Relaxed structures from a DFT study of octafluorocyclobutane adsorbed on amorphous Al2O3 with 7.2 OH per nm²

They can include metastable forms and reference structures, such as a clean host or a free molecule. Learned potentials proposed many of the starting structures, and made any amorphous part.

A slab (Al36C4F8H14O61), relaxed in r2SCAN+rVV10 with the first 52 atoms held:
123
Lattice="10.3634 0 0 -0.0736 10.699 0 0 0 33" pbc="T T F"
H 0.559 4.656 5
H 9.607 0.713 5.199
H 5.632 10.403 5.731
O 0.467 5.129 5.829
O 9.748 10.666 5.761
H 9.216 6.821 6.071
O 5.081 10.394 6.52
H 5.85 3.325 6.611
H 1.074 0.032 6.696
O 8.667 6.339 6.703
O 9.895 2.857 6.856
O 7.309 9.059 6.923
O 7.394 1.112 7.008
O 5.21 2.731 7.013
O 2.407 3.369 7.13
Al 9.449 4.684 7.081
Al 1.776 5.05 7.104
O 2.843 6.349 7.106
Al 8.641 10.293 7.097
O 1.708 0.529 7.281
Al 1.059 2.227 7.485
Al 5.694 1.061 7.626
O 7.882 4.029 7.639
O 9.609 8.793 7.656
Al 5.698 9.097 7.78
Al 8.473 2.212 7.85
Al 8.071 7.673 7.858
O 3.776 9.044 8.201
Al 3.864 3.176 8.336
O 0.419 4.942 8.326
O 9.387 0.712 8.424
Al 3.141 7.388 8.432
O 4.031 1.361 8.509
O 6.329 7.542 8.528
Al 2.936 10.63 8.5
O 5.972 10.427 8.972
Al 6.879 4.149 9.114
O 0.801 2.328 9.245
O 5.134 4.168 9.174
Al 10.305 8.272 9.16
O 1.593 7.613 9.329
O 9.011 7.104 9.36
O 7.605 2.534 9.503
O 2.728 4.054 9.619
Al 0.226 0.58 9.739
O 4.096 6.629 9.674
Al 0.954 4.024 9.782
O 1.936 10.629 9.955
O 7.274 5.504 10.122
Al 5.875 6.843 10.183
O 9.971 9.604 10.252
Al 4.009 4.947 10.604
Al 5.877 10.117 10.636
Al 8.896 5.93 10.707
O 10.069 4.554 10.959
Al 8.006 1.817 11.094
Al 1.989 7.275 11.077
O 9.725 1.309 11.211
O 6.368 8.453 11.196
O 4.38 10.556 11.482
O 6.865 0.555 11.583
O 2.481 5.653 11.57
O 5.234 5.976 11.622
O 0.277 7.426 11.662
Al 2.55 10.4 11.68
O 4.492 3.601 11.81
Al 10.106 9.134 11.901
O 2.742 8.533 12.056
O 7.602 3.117 12.18
O 2.301 1.44 12.302
O 8.625 5.927 12.516
O 0.893 10.239 12.526
Al 0.379 1.224 12.727
Al 3.507 2.546 12.8
Al 6.01 3.345 12.811
Al 9.705 4.349 12.836
Al 7.077 8.517 12.875
Al 5.383 0.236 13.016
O 8.826 8.608 12.954
Al 2.26 5.403 13.301
Al 5.141 6.16 13.325
O 0.214 2.889 13.364
O 5.061 1.908 13.498
Al 9.951 7.049 13.458
O 0.56 5.528 13.556
O 2.588 3.722 13.8
O 6.5 7.154 13.805
O 6.64 9.997 13.79
H 1.636 3.345 13.861
O 6.033 4.729 13.934
O 3.496 6.567 13.891
Al 2.85 8.357 13.928
O 3.947 9.939 13.868
O 9.449 0.835 13.981
Al 7.651 5.634 14.103
O 0.985 8.055 14.165
O 8.647 4.162 14.361
Al 8.034 10.668 14.701
Al 9.247 2.517 14.78
H 4 10.029 14.834
O 8.857 6.76 14.948
H 0.821 8.427 15.04
O 7.604 1.612 15.282
H 8.564 7.604 15.352
F 2.416 1.112 15.454
O 2.987 8.67 15.687
O 8.418 9.42 15.848
H 6.935 1.89 15.909
O 10.17 2.504 16.251
H 2.938 7.942 16.306
F 4.766 0.299 16.464
H 8.948 9.651 16.613
H 10.189 3.327 16.74
C 2.404 0.987 16.79
F 2.463 3.458 16.776
F 1.408 0.206 17.181
C 3.813 0.573 17.375
F 4.916 2.728 17.38
C 2.514 2.37 17.543
C 3.972 2 18.003
F 3.678 10.301 18.282
F 1.672 2.479 18.573
F 4.18 2.022 19.319

A slab (Al36C4F8H14O61), relaxed in r2SCAN+rVV10 with the first 52 atoms held:
123
Lattice="10.3634 0 0 -0.0736 10.699 0 0 0 33" pbc="T T F"
H 0.559 4.656 5
H 9.607 0.713 5.199
H 5.632 10.403 5.731
O 0.467 5.129 5.829
O 9.748 10.666 5.761
H 9.216 6.821 6.071
O 5.081 10.394 6.52
H 5.85 3.325 6.611
H 1.074 0.032 6.696
O 8.667 6.339 6.703
O 9.895 2.857 6.856
O 7.309 9.059 6.923
O 7.394 1.112 7.008
O 5.21 2.731 7.013
O 2.407 3.369 7.13
Al 9.449 4.684 7.081
Al 1.776 5.05 7.104
O 2.843 6.349 7.106
Al 8.641 10.293 7.097
O 1.708 0.529 7.281
Al 1.059 2.227 7.485
Al 5.694 1.061 7.626
O 7.882 4.029 7.639
O 9.609 8.793 7.656
Al 5.698 9.097 7.78
Al 8.473 2.212 7.85
Al 8.071 7.673 7.858
O 3.776 9.044 8.201
Al 3.864 3.176 8.336
O 0.419 4.942 8.326
O 9.387 0.712 8.424
Al 3.141 7.388 8.432
O 4.031 1.361 8.509
O 6.329 7.542 8.528
Al 2.936 10.63 8.5
O 5.972 10.427 8.972
Al 6.879 4.149 9.114
O 0.801 2.328 9.245
O 5.134 4.168 9.174
Al 10.305 8.272 9.16
O 1.593 7.613 9.329
O 9.011 7.104 9.36
O 7.605 2.534 9.503
O 2.728 4.054 9.619
Al 0.226 0.58 9.739
O 4.096 6.629 9.674
Al 0.954 4.024 9.782
O 1.936 10.629 9.955
O 7.274 5.504 10.122
Al 5.875 6.843 10.183
O 9.971 9.604 10.252
Al 4.009 4.947 10.604
Al 5.886 10.117 10.637
Al 8.894 5.937 10.702
O 10.053 4.546 10.952
Al 8.015 1.818 11.089
Al 1.984 7.264 11.08
O 9.742 1.323 11.221
O 6.375 8.45 11.194
O 4.388 10.543 11.48
O 6.882 0.554 11.576
O 2.478 5.651 11.571
O 5.232 5.974 11.624
O 0.259 7.412 11.653
Al 2.556 10.396 11.683
O 4.516 3.565 11.766
Al 10.101 9.118 11.897
O 2.724 8.534 12.052
O 7.633 3.12 12.185
O 2.312 1.422 12.326
O 8.608 5.925 12.512
O 0.881 10.223 12.536
Al 0.407 1.204 12.722
Al 3.495 2.586 12.833
Al 6.01 3.336 12.781
Al 9.673 4.361 12.809
Al 7.066 8.507 12.876
Al 5.368 0.237 13.018
O 8.818 8.613 12.962
O 0.304 2.918 13.335
Al 2.266 5.359 13.315
Al 5.122 6.148 13.329
O 5.075 1.908 13.497
O 0.545 5.514 13.534
Al 9.95 7.036 13.46
H 1.244 3.253 13.661
O 2.627 3.743 13.789
O 6.487 7.147 13.808
O 6.64 9.999 13.784
O 6.04 4.717 13.918
O 3.485 6.581 13.887
Al 2.84 8.345 13.926
O 3.944 9.93 13.865
O 9.432 0.918 13.969
Al 7.635 5.629 14.093
O 0.97 8.044 14.164
O 8.651 4.139 14.345
Al 8.05 10.655 14.668
H 3.983 10.024 14.831
Al 9.164 2.517 14.868
O 8.849 6.735 14.945
H 0.79 8.457 15.018
O 7.602 1.564 15.354
H 8.568 7.58 15.354
F 2.419 1.102 15.467
O 2.958 8.688 15.684
O 8.502 9.415 15.798
H 6.876 1.81 15.929
O 10.156 2.546 16.277
H 2.884 7.967 16.309
F 4.773 0.268 16.464
H -0.012 3.412 16.636
H 8.952 9.666 16.606
C 2.414 0.971 16.8
F 2.464 3.445 16.809
F 1.413 0.196 17.195
C 3.824 0.55 17.379
F 4.934 2.7 17.36
C 2.534 2.351 17.561
C 3.996 1.978 18.001
F 3.689 10.281 18.289
F 1.705 2.442 18.606
F 4.225 2.004 19.313

A slab (Al36C4F8H14O61), relaxed in r2SCAN+rVV10 with the first 52 atoms held:
123
Lattice="10.3634 0 0 -0.0736 10.699 0 0 0 33" pbc="T T F"
H 0.559 4.656 5
H 9.607 0.713 5.199
H 5.632 10.403 5.731
O 0.467 5.129 5.829
O 9.748 10.666 5.761
H 9.216 6.821 6.071
O 5.081 10.394 6.52
H 5.85 3.325 6.611
H 1.074 0.032 6.696
O 8.667 6.339 6.703
O 9.895 2.857 6.856
O 7.309 9.059 6.923
O 7.394 1.112 7.008
O 5.21 2.731 7.013
O 2.407 3.369 7.13
Al 9.449 4.684 7.081
Al 1.776 5.05 7.104
O 2.843 6.349 7.106
Al 8.641 10.293 7.097
O 1.708 0.529 7.281
Al 1.059 2.227 7.485
Al 5.694 1.061 7.626
O 7.882 4.029 7.639
O 9.609 8.793 7.656
Al 5.698 9.097 7.78
Al 8.473 2.212 7.85
Al 8.071 7.673 7.858
O 3.776 9.044 8.201
Al 3.864 3.176 8.336
O 0.419 4.942 8.326
O 9.387 0.712 8.424
Al 3.141 7.388 8.432
O 4.031 1.361 8.509
O 6.329 7.542 8.528
Al 2.936 10.63 8.5
O 5.972 10.427 8.972
Al 6.879 4.149 9.114
O 0.801 2.328 9.245
O 5.134 4.168 9.174
Al 10.305 8.272 9.16
O 1.593 7.613 9.329
O 9.011 7.104 9.36
O 7.605 2.534 9.503
O 2.728 4.054 9.619
Al 0.226 0.58 9.739
O 4.096 6.629 9.674
Al 0.954 4.024 9.782
O 1.936 10.629 9.955
O 7.274 5.504 10.122
Al 5.875 6.843 10.183
O 9.971 9.604 10.252
Al 4.009 4.947 10.604
Al 5.888 10.123 10.642
Al 8.89 5.934 10.701
O 10.054 4.548 10.951
Al 8.016 1.818 11.088
Al 1.988 7.267 11.084
O 9.743 1.324 11.213
O 6.372 8.45 11.194
O 4.388 10.536 11.498
O 6.887 0.557 11.573
O 2.476 5.649 11.57
O 5.236 5.971 11.62
O 0.27 7.425 11.669
Al 2.553 10.396 11.689
O 4.512 3.57 11.772
Al 10.091 9.125 11.897
O 2.738 8.532 12.062
O 7.635 3.125 12.18
O 2.309 1.425 12.325
O 8.612 5.927 12.511
O 0.88 10.22 12.533
Al 0.4 1.2 12.712
Al 3.492 2.588 12.836
Al 6.013 3.336 12.781
Al 9.67 4.361 12.806
Al 7.062 8.511 12.876
Al 5.342 0.238 13.041
O 8.814 8.62 12.964
O 0.298 2.913 13.326
Al 2.267 5.353 13.314
Al 5.132 6.14 13.323
O 5.074 1.915 13.499
O 0.546 5.509 13.535
Al 9.963 7.041 13.466
H 1.241 3.247 13.654
O 2.616 3.735 13.799
O 6.489 7.147 13.807
O 6.617 10.001 13.783
O 9.405 0.911 13.934
O 6.05 4.716 13.918
O 3.496 6.564 13.878
Al 2.849 8.333 13.928
O 3.877 9.997 13.903
Al 7.646 5.629 14.096
O 0.992 8.04 14.188
O 8.657 4.133 14.346
Al 8.044 10.645 14.666
Al 9.194 2.51 14.855
O 8.856 6.741 14.943
H 3.895 10.057 14.875
H 0.864 8.299 15.11
H 8.564 7.591 15.34
O 7.651 1.554 15.404
O 3.033 8.585 15.694
O 8.419 9.37 15.78
H 7.03 1.775 16.098
F 0.861 10.503 16.12
O 10.241 2.519 16.222
H 3.263 7.83 16.234
H 0.289 3.343 16.48
H 8.871 9.583 16.597
F 2.599 0.787 17.159
C 1.494 0.05 17.305
F 0.915 8.435 17.782
F 9.594 0.423 18.093
C 1.651 9.479 18.209
C 0.525 0.624 18.41
F 2.904 9.105 18.444
F 0.728 1.868 18.818
C 0.949 10.214 19.399
F -0.001 9.526 20.036
F 1.838 10.693 20.281

A slab (Al36C4F8H14O61), relaxed in r2SCAN+rVV10 with the first 52 atoms held:
123
Lattice="10.3634 0 0 -0.0736 10.699 0 0 0 33" pbc="T T F"
H 0.559 4.656 5
H 9.607 0.713 5.199
H 5.632 10.403 5.731
O 0.467 5.129 5.829
O 9.748 10.666 5.761
H 9.216 6.821 6.071
O 5.081 10.394 6.52
H 5.85 3.325 6.611
H 1.074 0.032 6.696
O 8.667 6.339 6.703
O 9.895 2.857 6.856
O 7.309 9.059 6.923
O 7.394 1.112 7.008
O 5.21 2.731 7.013
O 2.407 3.369 7.13
Al 9.449 4.684 7.081
Al 1.776 5.05 7.104
O 2.843 6.349 7.106
Al 8.641 10.293 7.097
O 1.708 0.529 7.281
Al 1.059 2.227 7.485
Al 5.694 1.061 7.626
O 7.882 4.029 7.639
O 9.609 8.793 7.656
Al 5.698 9.097 7.78
Al 8.473 2.212 7.85
Al 8.071 7.673 7.858
O 3.776 9.044 8.201
Al 3.864 3.176 8.336
O 0.419 4.942 8.326
O 9.387 0.712 8.424
Al 3.141 7.388 8.432
O 4.031 1.361 8.509
O 6.329 7.542 8.528
Al 2.936 10.63 8.5
O 5.972 10.427 8.972
Al 6.879 4.149 9.114
O 0.801 2.328 9.245
O 5.134 4.168 9.174
Al 10.305 8.272 9.16
O 1.593 7.613 9.329
O 9.011 7.104 9.36
O 7.605 2.534 9.503
O 2.728 4.054 9.619
Al 0.226 0.58 9.739
O 4.096 6.629 9.674
Al 0.954 4.024 9.782
O 1.936 10.629 9.955
O 7.274 5.504 10.122
Al 5.875 6.843 10.183
O 9.971 9.604 10.252
Al 4.009 4.947 10.604
Al 5.878 10.12 10.639
Al 8.895 5.93 10.707
O 10.069 4.554 10.959
Al 8.005 1.817 11.094
Al 1.987 7.276 11.076
O 9.725 1.311 11.206
O 6.366 8.453 11.195
O 4.38 10.553 11.488
O 6.867 0.555 11.586
O 2.478 5.654 11.566
O 5.234 5.975 11.621
O 0.277 7.429 11.665
Al 2.549 10.4 11.683
O 4.492 3.6 11.809
Al 10.102 9.137 11.902
O 2.744 8.531 12.056
O 7.602 3.117 12.182
O 2.296 1.444 12.291
O 8.624 5.927 12.516
O 0.892 10.239 12.526
Al 0.377 1.225 12.72
Al 3.502 2.547 12.795
Al 6.009 3.341 12.813
Al 9.704 4.349 12.835
Al 7.072 8.515 12.874
Al 5.367 0.235 13.029
O 8.821 8.611 12.954
Al 2.257 5.404 13.296
Al 5.141 6.156 13.324
O 0.215 2.889 13.362
O 5.053 1.91 13.502
Al 9.95 7.05 13.458
O 0.558 5.527 13.555
H 1.625 3.346 13.841
O 2.581 3.723 13.792
O 6.498 7.152 13.804
O 6.624 9.99 13.793
O 6.034 4.726 13.936
O 3.497 6.561 13.885
Al 2.848 8.353 13.926
O 3.902 9.973 13.875
O 9.43 0.836 13.956
Al 7.652 5.632 14.103
O 0.986 8.053 14.166
O 8.649 4.16 14.363
Al 8.028 10.663 14.692
Al 9.242 2.51 14.772
H 3.919 10.069 14.843
O 8.856 6.76 14.948
H 0.838 8.392 15.059
O 7.6 1.609 15.28
F 2.445 1.271 15.442
H 8.562 7.603 15.352
O 3.003 8.644 15.68
O 8.419 9.424 15.845
H 6.995 1.866 15.976
O 10.167 2.458 16.24
H 3.009 7.915 16.299
F 4.757 0.429 16.48
H 8.979 9.659 16.587
C 2.674 1.733 16.678
F 2.562 3.059 16.723
H 10.267 3.276 16.727
C 4.042 1.235 17.283
F 1.049 10.672 17.385
F 4.834 2.225 17.712
C 1.894 0.972 17.815
C 3.267 0.489 18.428
F 3.366 9.868 18.449
F 1.219 1.768 18.644
F 3.513 1 19.641
